Relaxed crystal structures

SnMoN (P4/nmm), relaxed in r2SCAN+rVV10:
{"group": "P4/nmm", "origin": 2, "cell": {"a": 2.811, "c": 11.773}, "sites": [["Sn", "2c", 0.25, 0.25, 0.141], ["Mo", "2c", 0.25, 0.25, 0.5956], ["N", "2c", 0.25, 0.25, 0.3345]]}

SnMoN (P4/nmm), relaxed in r2SCAN+rVV10:
{"group": "P4/nmm", "origin": 2, "cell": {"a": 3.482, "c": 8.445}, "sites": [["N", "2a", 0.75, 0.25, 0], ["Mo", "2c", 0.25, 0.25, 0.1215], ["Sn", "2c", 0.25, 0.25, 0.6391]]}

SnMoN (P-3), relaxed in r2SCAN+rVV10:
{"group": "P-3", "cell": {"a": 4.889, "c": 66.253}, "sites": [["Mo", "2d", "1/3", "2/3", 0], ["N", "6g", 0.3398, 0, 0.0221], ["Mo", "6g", 0.6725, 0, 0.0417], ["N", "6g", 0.3399, -0.0001, 0.0613], ["Mo", "2d", "1/3", "2/3", 0.0833], ["Mo", "2d", "1/3", "2/3", 0.9167], ["N", "6g", 0.6609, 0.0006, 0.1055], ["Mo", "6g", 0.3293, -0.001, 0.125], ["N", "6g", 0.6669, 0.0011, 0.1463], ["Mo", "6g", 0.3259, -0.0065, 0.1676], ["Sn", "2c", 0, 0, 0.2043], ["Sn", "2d", "1/3", "2/3", 0.2035], ["Sn", "2d", "1/3", "2/3", 0.2467], ["Sn", "2d", "1/3", "2/3", 0.7422], ["Sn", "2d", "1/3", "2/3", 0.6991], ["Sn", "2c", 0, 0, 0.3131], ["Sn", "2c", 0, 0, 0.3561], ["Sn", "2d", "1/3", "2/3", 0.3682], ["Sn", "2d", "1/3", "2/3", 0.4112], ["Sn", "2d", "1/3", "2/3", 0.5766], ["Sn", "2d", "1/3", "2/3", 0.5336], ["Sn", "2c", 0, 0, 0.4785]]}

SnMoN (Pmc21), relaxed in r2SCAN+rVV10:
{"group": "Pmc2_1", "cell": {"a": 2.896, "b": 73.785, "c": 5.635}, "sites": [["Mo", "2a", 0, 0.0018, 0.4952], ["N", "2b", 0.5, 0.0111, 0.7594], ["Mo", "2b", 0.5, 0.0319, 0.4921], ["Mo", "2b", 0.5, 0.0354, -0.0078], ["N", "2a", 0, 0.0225, 0.2279], ["N", "2a", 0, 0.0448, 0.728], ["Mo", "2a", 0, 0.0655, -0.0049], ["Mo", "2a", 0, 0.069, 0.4953], ["N", "2b", 0.5, 0.0562, 0.2593], ["N", "2b", 0.5, 0.0784, 0.7592], ["Mo", "2b", 0.5, 0.0993, 0.4923], ["Mo", "2b", 0.5, 0.1027, -0.0074], ["N", "2a", 0, 0.0898, 0.2282], ["N", "2a", 0, 0.112, 0.7289], ["Mo", "2a", 0, 0.1329, -0.0068], ["Mo", "2a", 0, 0.1361, 0.4945], ["N", "2b", 0.5, 0.1235, 0.2587], ["N", "2b", 0.5, 0.1455, 0.7576], ["Mo", "2b", 0.5, 0.1674, 0.4936], ["Mo", "2b", 0.5, 0.1695, -0.0047], ["N", "2a", 0, 0.1569, 0.2297], ["N", "2a", 0, 0.1787, 0.7375], ["Mo", "2a", 0, 0.1996, -0.0067], ["Mo", "2a", 0, 0.2016, 0.5], ["N", "2b", 0.5, 0.1906, 0.2507], ["N", "2b", 0.5, 0.2118, 0.759], ["Sn", "2b", 0.5, 0.2327, 0.2828], ["Sn", "2b", 0.5, 0.2428, 0.789], ["Sn", "2b", 0.5, 0.2749, 0.3159], ["Sn", "2b", 0.5, 0.2914, 0.817], ["Sn", "2b", 0.5, 0.3171, 0.3154], ["Sn", "2b", 0.5, 0.3357, 0.816], ["Sn", "2b", 0.5, 0.36, 0.3161], ["Sn", "2b", 0.5, 0.3796, 0.8172], ["Sn", "2b", 0.5, 0.4028, 0.319], ["Sn", "2b", 0.5, 0.4233, 0.8194], ["Sn", "2b", 0.5, 0.4463, 0.3202], ["Sn", "2b", 0.5, 0.467, 0.8201], ["Sn", "2b", 0.5, 0.4897, 0.3199]]}

SnMoN (P-3), relaxed in r2SCAN+rVV10:
{"group": "P-3", "cell": {"a": 4.888, "c": 67.468}, "sites": [["Mo", "6g", 0.6667, 0.0001, 0.0174], ["N", "6g", 0.3333, 0.0002, 0.0374], ["Mo", "6g", 0.6667, 0, 0.0595], ["N", "2c", 0, 0, 0.0803], ["N", "2d", "1/3", "2/3", 0.0804], ["N", "2d", "1/3", "2/3", 0.9197], ["Mo", "6g", 0.667, 0.0005, 0.1013], ["N", "6g", 0.3333, -0.0017, 0.1236], ["Mo", "6g", 0.6694, 0.0027, 0.1437], ["N", "6g", 0.3332, -0.0067, 0.1626], ["Sn", "2d", "1/3", "2/3", 0.1834], ["Sn", "2d", "1/3", "2/3", 0.2262], ["Sn", "2c", 0, 0, 0.2359], ["Sn", "2c", 0, 0, 0.2782], ["Sn", "2d", "1/3", "2/3", 0.7102], ["Sn", "2d", "1/3", "2/3", 0.668], ["Sn", "2d", "1/3", "2/3", 0.3436], ["Sn", "2d", "1/3", "2/3", 0.3858], ["Sn", "2c", 0, 0, 0.3976], ["Sn", "2c", 0, 0, 0.4398], ["Sn", "2d", "1/3", "2/3", 0.5482], ["Sn", "2d", "1/3", "2/3", 0.506]]}

SnMoN (P-3), relaxed in r2SCAN+rVV10:
{"group": "P-3", "cell": {"a": 4.91, "c": 68.548}, "sites": [["Mo", "2d", "1/3", "2/3", 0], ["N", "6g", 0.3311, -0.0001, 0.0196], ["Mo", "6g", 0.6688, 0, 0.0383], ["Mo", "6g", 0.3314, 0, 0.0725], ["N", "6g", 0.6703, 0.0003, 0.0911], ["Mo", "2d", "1/3", "2/3", 0.1109], ["Mo", "2d", "1/3", "2/3", 0.889], ["N", "6g", 0.338, -0.0018, 0.1315], ["Mo", "6g", 0.6725, 0.0027, 0.1506], ["N", "6g", 0.3335, -0.0068, 0.1691], ["Sn", "2d", "1/3", "2/3", 0.1893], ["Sn", "2d", "1/3", "2/3", 0.2312], ["Sn", "2c", 0, 0, 0.2401], ["Sn", "2c", 0, 0, 0.2817], ["Sn", "2d", "1/3", "2/3", 0.707], ["Sn", "2d", "1/3", "2/3", 0.6654], ["Sn", "2d", "1/3", "2/3", 0.3462], ["Sn", "2d", "1/3", "2/3", 0.3878], ["Sn", "2c", 0, 0, 0.3994], ["Sn", "2c", 0, 0, 0.441], ["Sn", "2d", "1/3", "2/3", 0.5474], ["Sn", "2d", "1/3", "2/3", 0.5058]]}

Mo2N (P63/mmc), relaxed in r2SCAN+rVV10:
{"group": "P6_3/mmc", "cell": {"a": 2.85, "c": 10.19}, "sites": [["Mo", "4f", "1/3", "2/3", 0.1127], ["N", "2d", "1/3", "2/3", 0.75]]}

SnMoN (P321), relaxed in r2SCAN+rVV10:
{"group": "P321", "cell": {"a": 4.864, "c": 68.141}, "sites": [["N", "2d", "1/3", "2/3", 0], ["Mo", "6g", 0.6687, 0.0009, 0.0208], ["N", "6g", 0.3337, -0.0012, 0.0418], ["Mo", "6g", 0.6675, 0.0015, 0.0627], ["N", "2c", 0, 0, 0.0836], ["N", "2d", "1/3", "2/3", 0.0837], ["Mo", "6g", 0.667, -0.0006, 0.1043], ["N", "6g", 0.3317, -0.0032, 0.126], ["Mo", "6g", 0.6693, 0.0024, 0.1462], ["N", "6g", 0.3331, -0.0063, 0.1649], ["Sn", "2d", "1/3", "2/3", 0.1856], ["Sn", "2d", "1/3", "2/3", 0.2281], ["Sn", "2c", 0, 0, 0.2372], ["Sn", "2c", 0, 0, 0.279], ["Sn", "2d", "1/3", "2/3", 0.7091], ["Sn", "2d", "1/3", "2/3", 0.6673], ["Sn", "2d", "1/3", "2/3", 0.3447], ["Sn", "2d", "1/3", "2/3", 0.3865], ["Sn", "2c", 0, 0, 0.3984], ["Sn", "2c", 0, 0, 0.4402], ["Sn", "2d", "1/3", "2/3", 0.5478], ["Sn", "2d", "1/3", "2/3", 0.506]]}

Mo4N3 (Imm2), relaxed in r2SCAN+rVV10:
{"group": "Imm2", "cell": {"a": 2.812, "b": 11.387, "c": 4.854}, "sites": [["Mo", "4d", 0, 0.1258, 0.0097], ["Mo", "4d", 0, 0.376, 1.015], ["N", "4d", 0, 0.2517, 0.3445], ["N", "2a", 0, 0, 0.6836]]}

SnMoN (P-1), relaxed in r2SCAN+rVV10:
{"group": "P-1", "cell": {"a": 4.901, "b": 4.901, "c": 67.278, "alpha": 89.31, "beta": 91.39, "gamma": 120}, "sites": [["Mo", "2i", 0.6723, 0, 0.0165], ["Mo", "2i", 0.0056, 0.6667, 0.0165], ["Mo", "2i", 0.339, 0.3334, 0.0165], ["N", "2i", 0.346, 0, 0.0379], ["N", "2i", 0.0127, 0.3333, 0.0379], ["N", "2i", 0.6794, 0.6667, 0.0379], ["Mo", "2i", 0.6862, 0.0002, 0.0586], ["Mo", "2i", 0.0197, 0.6667, 0.0586], ["Mo", "2i", 0.3527, 0.3332, 0.0586], ["N", "2i", 0.3596, 0, 0.0788], ["N", "2i", 0.0263, 0.3334, 0.0788], ["N", "2i", 0.693, 0.6667, 0.0789], ["Mo", "2i", 0.7004, 0.0005, 0.101], ["Mo", "2i", 0.034, 0.6666, 0.101], ["Mo", "2i", 0.3665, 0.333, 0.101], ["N", "2i", 0.0393, -0.0016, 0.1228], ["N", "2i", 0.3759, 0.6667, 0.1228], ["N", "2i", 0.7076, 0.335, 0.1228], ["Mo", "2i", 0.7143, 0.0026, 0.1433], ["Mo", "2i", 0.0504, 0.6667, 0.1433], ["Mo", "2i", 0.3784, 0.3307, 0.1433], ["N", "2i", 0.0472, -0.0069, 0.1621], ["N", "2i", 0.3942, 0.6668, 0.1621], ["N", "2i", 0.7206, 0.3402, 0.1621], ["Sn", "2i", 0.7276, 0.6667, 0.1831], ["Sn", "2i", 0.7422, 0.6662, 0.226], ["Sn", "2i", 0.4117, -0.0004, 0.2346], ["Sn", "2i", 0.4259, 0, 0.2771], ["Sn", "2i", 0.0965, 0.3333, 0.2889], ["Sn", "2i", 0.1106, 0.3331, 0.3312], ["Sn", "2i", 0.7812, 0.6664, 0.3431], ["Sn", "2i", 0.7953, 0.6665, 0.3855], ["Sn", "2i", 0.4659, -0.0002, 0.3974], ["Sn", "2i", 0.48, -0.0001, 0.4398], ["Sn", "2i", 0.1506, 0.3333, 0.4517], ["Sn", "2i", 0.1647, 0.3333, 0.494]]}

SnMoN (Pnma), relaxed in r2SCAN+rVV10:
{"group": "Pnma", "cell": {"a": 6.155, "b": 2.948, "c": 10.079}, "sites": [["Sn", "4c", -0.0351, 0.25, 0.6809], ["Mo", "4c", 0.1276, 0.25, 0.0657], ["N", "4c", 0.7892, 0.25, 0.0699]]}

SnMoN (P-1), relaxed in r2SCAN+rVV10:
{"group": "P-1", "cell": {"a": 2.901, "b": 4.915, "c": 53.755, "alpha": 88.42, "beta": 88.15, "gamma": 89.57}, "sites": [["Sn", "2i", 0.011, 0.2554, 0.482], ["Sn", "2i", 0.0315, 0.7655, 0.4478], ["Sn", "2i", 0.0535, 0.2776, 0.4121], ["Sn", "2i", 0.0742, 0.7887, 0.3772], ["Sn", "2i", 0.0953, 0.299, 0.3426], ["Sn", "2i", 0.1177, 0.8097, 0.3063], ["Sn", "2i", 0.1305, 0.3196, 0.2722], ["Sn", "2i", 0.1224, 0.836, 0.2348], ["Mo", "2i", 0.0171, 0.1775, 0.9785], ["Mo", "2i", 0.0492, 0.2146, 0.9264], ["Mo", "2i", 0.0765, 0.1877, 0.8743], ["Mo", "2i", 0.1101, 0.2266, 0.8224], ["Mo", "2i", 0.395, 0.2745, 0.1794], ["Mo", "2i", 0.4209, 0.2689, 0.1261], ["Mo", "2i", 0.4546, 0.3266, 0.0739], ["Mo", "2i", 0.4836, 0.3183, 0.0215], ["N", "2i", 0.0291, 0.8498, 0.9527], ["N", "2i", 0.0642, 0.5378, 0.8988], ["N", "2i", 0.0906, 0.8804, 0.8463], ["N", "2i", 0.1079, 0.9077, 0.7981], ["N", "2i", 0.3713, 0.609, 0.2011], ["N", "2i", 0.4059, 0.6135, 0.1521], ["N", "2i", 0.4368, 0.9626, 0.0984], ["N", "2i", 0.4708, 0.6506, 0.0461]]}
